Relaxed surfaces of CdZn2S3 (C2221)

Miller indices refer to the conventional cell with roughly a = 16.6 Å, b = 5.6 Å, c = 5.5 Å. A slab's termination, or an adsorbate's site, needn't be the most stable one. Unless it was free, the lattice is the bulk crystal's, which may come from another functional.

A (310) slab (6 Cd, 18 S and 12 Zn atoms), relaxed in r2SCAN:
36
Lattice="5.5469 0 0 0 11.7688 0 0 0 24.4266" pbc="T T F"
S 3.918 10.763 7.078
S 4.296 2.762 7.226
S 4.25 6.942 7.235
Cd 3.079 4.837 7.74
Zn 3.06 8.786 7.745
Zn 3.065 0.959 7.791
Cd 5.47 10.786 9.055
Zn 5.464 2.912 9.223
Zn 5.47 6.805 9.194
S 1.316 8.685 9.204
S 1.382 1.066 9.327
S 1.223 4.866 9.405
S 3.981 2.948 11.096
S 4.19 6.736 11.198
Zn 2.706 0.98 11.278
Zn 2.691 4.916 11.273
Cd 2.716 8.795 11.329
S 4.126 10.891 11.265
Cd 5.489 2.974 13.098
Zn 5.48 10.788 13.148
S 1.352 0.878 13.162
S 1.417 5.033 13.228
Zn 5.464 6.853 13.154
S 1.208 8.82 13.331
S 3.996 6.903 15.022
S 4.155 10.703 15.1
S 4.089 3.084 15.222
Zn 2.697 4.964 15.233
Zn 2.69 8.857 15.204
Cd 2.697 0.983 15.371
Zn 0.292 10.81 16.636
Zn 0.286 2.983 16.681
Cd 0.306 6.931 16.686
S 1.476 4.827 17.192
S 1.522 9.007 17.2
S 1.145 1.006 17.348

A (310) slab (6 Cd, 18 S and 12 Zn atoms), relaxed in r2SCAN:
36
Lattice="5.5469 0 0 0 11.7688 0 0 0 24.4004" pbc="T T F"
S 1.298 8.635 7.012
S 1.452 1.133 7.17
S 1.402 4.875 7.306
Cd 0.284 10.79 7.618
Zn 0.303 2.968 7.817
Zn 0.301 6.774 7.786
Zn 2.687 1.009 9.122
Cd 2.666 8.758 9.126
S 4.017 2.946 9.189
Zn 2.727 4.905 9.201
S 4.188 6.743 9.339
S 4.041 10.874 9.351
S 1.304 0.879 11.053
S 1.43 5.037 11.205
Zn 5.46 10.764 11.24
Cd 5.48 3 11.274
Zn 5.485 6.866 11.315
S 1.236 8.826 11.267
Cd 2.706 0.96 13.127
S 4.01 6.904 13.133
Zn 2.711 8.863 13.085
Zn 2.686 4.966 13.161
S 4.204 10.693 13.196
S 4.078 3.081 13.347
S 1.268 4.855 15.049
S 1.414 8.987 15.062
S 1.244 1.015 15.211
Zn 5.501 10.824 15.2
Zn 5.461 2.952 15.279
Cd 5.44 6.971 15.274
Zn 3.077 0.992 16.584
Zn 3.074 8.955 16.615
Cd 3.058 4.939 16.782
S 4.176 10.854 17.094
S 4.225 2.827 17.231
S 4.071 7.094 17.388

A (301) slab (12 Cd, 36 S and 24 Zn atoms), relaxed in r2SCAN:
72
Lattice="5.5744 0 0 0 23.479 0 0 0 24.4395" pbc="T T F"
S 1.219 2.953 7.106
S 1.173 22.551 7.085
S 1.436 10.544 7.215
S 1.564 14.726 7.181
S 1.423 6.778 7.31
S 1.519 18.813 7.263
Cd 0.303 12.675 7.662
Zn 0.255 1.019 7.756
Zn 0.302 4.89 7.81
Zn 0.317 8.682 7.811
Cd 0.292 16.744 7.766
Zn 0.285 20.612 7.842
Zn 2.72 10.709 9.128
Cd 2.689 22.488 9.094
Cd 2.684 2.996 9.152
Zn 2.747 6.835 9.21
S 4.063 8.78 9.175
S 3.944 12.715 9.235
Zn 2.691 14.708 9.196
Zn 2.706 18.593 9.24
S 4.219 1.003 9.363
S 4.208 5.002 9.351
S 4.022 16.64 9.432
S 4.159 20.443 9.367
S 1.236 18.59 11.122
S 1.424 6.696 11.196
S 1.487 10.755 11.165
S 1.391 14.805 11.191
S 1.186 22.501 11.196
Zn 5.513 1 11.329
S 1.284 2.918 11.31
Zn 5.53 4.857 11.31
Cd 5.518 8.75 11.271
Cd 5.484 12.744 11.272
Zn 5.482 16.64 11.306
Zn 5.5 20.532 11.304
Zn 2.743 2.952 13.13
S 4.071 4.89 13.129
Zn 2.726 6.808 13.11
Zn 2.713 10.755 13.135
Zn 2.695 14.648 13.133
S 4.211 1.112 13.243
S 3.974 8.786 13.243
S 4.178 16.483 13.249
Cd 2.696 18.544 13.167
Cd 2.731 22.537 13.169
S 4.024 12.697 13.318
S 4.274 20.532 13.275
S 1.234 14.648 15.007
S 1.421 2.807 15.088
S 1.432 6.806 15.077
S 1.371 10.844 15.073
Zn 5.534 0.973 15.23
Zn 5.494 12.695 15.2
Zn 5.479 16.58 15.243
S 1.157 18.573 15.204
Cd 5.471 4.812 15.288
Cd 5.477 8.799 15.346
Zn 5.507 20.578 15.311
S 1.276 22.507 15.265
Zn 3.089 2.918 16.629
Zn 3.073 10.675 16.598
Zn 3.104 22.605 16.629
Zn 3.042 6.789 16.683
Cd 3.08 14.543 16.674
Cd 3.09 18.612 16.777
S 4.21 1.03 17.129
S 4.306 12.475 17.176
S 4.223 20.743 17.225
S 4.007 4.856 17.333
S 4.351 16.562 17.258
S 3.961 8.736 17.354

A (011) slab (12 Cd, 36 S and 24 Zn atoms), relaxed in r2SCAN:
72
Lattice="7.8639 0 0 0 16.5637 0 0 0 24.461" pbc="T T F"
S 6.024 8.337 7.019
S 1.968 2.946 7.067
S 1.86 8.171 7.231
S 5.786 13.653 7.207
S 5.928 2.863 7.293
S 2.116 13.719 7.26
Zn 0.021 9.373 7.735
Cd 3.926 9.422 7.681
Cd 7.857 14.839 7.738
Zn 0.038 3.89 7.8
Zn 3.927 3.851 7.776
Zn 3.983 14.842 7.805
Cd 5.913 6.957 9.117
S 0.015 11.176 9.135
S 4.048 0.088 9.179
Cd 1.966 1.528 9.152
Zn 5.914 1.519 9.182
Zn 1.974 6.94 9.181
Zn 1.993 12.478 9.21
Zn 5.902 12.476 9.195
S 3.838 5.525 9.334
S 7.765 0.104 9.422
S 0.115 5.527 9.397
S 3.95 11.19 9.433
S 5.878 2.917 11.107
S 2.073 8.344 11.098
S 1.841 13.784 11.192
S 6.024 13.771 11.203
S 1.984 2.908 11.327
Zn 3.936 4.237 11.31
Zn 7.858 4.185 11.328
S 5.794 8.337 11.293
Cd 0.003 9.789 11.277
Zn 3.932 9.756 11.301
Cd 3.936 15.208 11.294
Zn 7.861 15.234 11.303
S 3.904 11.19 13.134
Zn 5.894 12.467 13.133
S 0.094 0.055 13.168
Zn 1.956 1.475 13.16
Cd 5.886 1.508 13.184
Cd 1.953 6.927 13.167
Zn 5.891 6.952 13.158
Zn 1.952 12.519 13.151
S 4.047 5.503 13.269
S 7.728 5.489 13.258
S 3.815 0.063 13.363
S 0.01 11.198 13.354
S 1.939 2.908 15.028
S 5.987 8.386 15.039
S 2.05 13.807 15.127
S 5.773 13.808 15.064
S 5.874 2.894 15.326
Zn 3.895 4.196 15.251
Zn 7.85 4.194 15.266
S 1.84 8.37 15.282
Cd 3.922 9.81 15.309
Zn 7.838 9.801 15.279
Zn 3.914 15.222 15.28
Cd 7.839 15.239 15.344
Zn 5.868 1.091 16.726
Zn 1.905 6.56 16.656
Cd 5.895 6.557 16.723
Zn 1.962 12.133 16.685
Zn 5.85 12.172 16.661
Cd 1.963 1.14 16.78
S 3.772 5.437 17.201
S 7.824 11.145 17.168
S 4.028 16.452 17.23
S 0.102 5.371 17.254
S 7.728 0.055 17.442
S 3.92 11.227 17.394

A (510) slab (8 Cd, 24 S and 16 Zn atoms), relaxed in r2SCAN:
48
Lattice="5.5469 0 0 0 16.2111 0 0 0 27.2364" pbc="T T F"
S 4.114 4.259 7.474
Zn 2.754 5.77 8.129
S 4.323 0.633 8.535
Zn 3.155 2.525 8.615
S 1.338 7.083 9.007
Cd 0.002 5.009 9.525
S 4.317 12.877 9.553
Cd 3.085 14.984 9.576
S 1.368 2.892 9.978
S 3.966 9.237 10.308
Zn 5.52 1.056 10.473
Zn 3.065 11.271 10.532
Zn 2.655 7.479 10.964
S 1.242 15.442 11.173
S 4.063 5.581 11.483
Zn 5.475 13.485 11.461
S 1.371 11.72 12
Cd 2.733 3.517 12.056
Cd 5.413 9.646 12.29
S 4.221 1.497 12.415
S 1.326 7.679 12.86
Zn 2.724 15.958 12.951
Zn 5.45 5.907 13.334
S 3.984 14.005 13.267
Zn 2.677 12.139 13.903
S 1.21 4.041 13.97
Zn 5.497 2.088 14.286
S 4.1 10.367 14.376
S 1.448 0.338 14.821
Cd 2.64 8.4 14.946
S 4.145 6.326 15.236
Cd 5.507 14.529 15.181
Zn 2.702 4.561 15.775
S 1.29 12.465 15.754
S 4.016 2.604 16.063
Zn 5.428 10.567 16.273
Zn 0.291 6.775 16.705
Zn 2.747 0.779 16.763
S 1.193 8.809 16.929
S 4.142 15.154 17.259
Cd 0.311 3.062 17.661
S 1.543 5.169 17.684
Cd 2.776 13.037 17.711
S 4.111 10.963 18.23
Zn 0.382 15.521 18.621
S 1.55 1.202 18.701
Zn 5.528 12.276 19.107
S 1.34 13.787 19.762
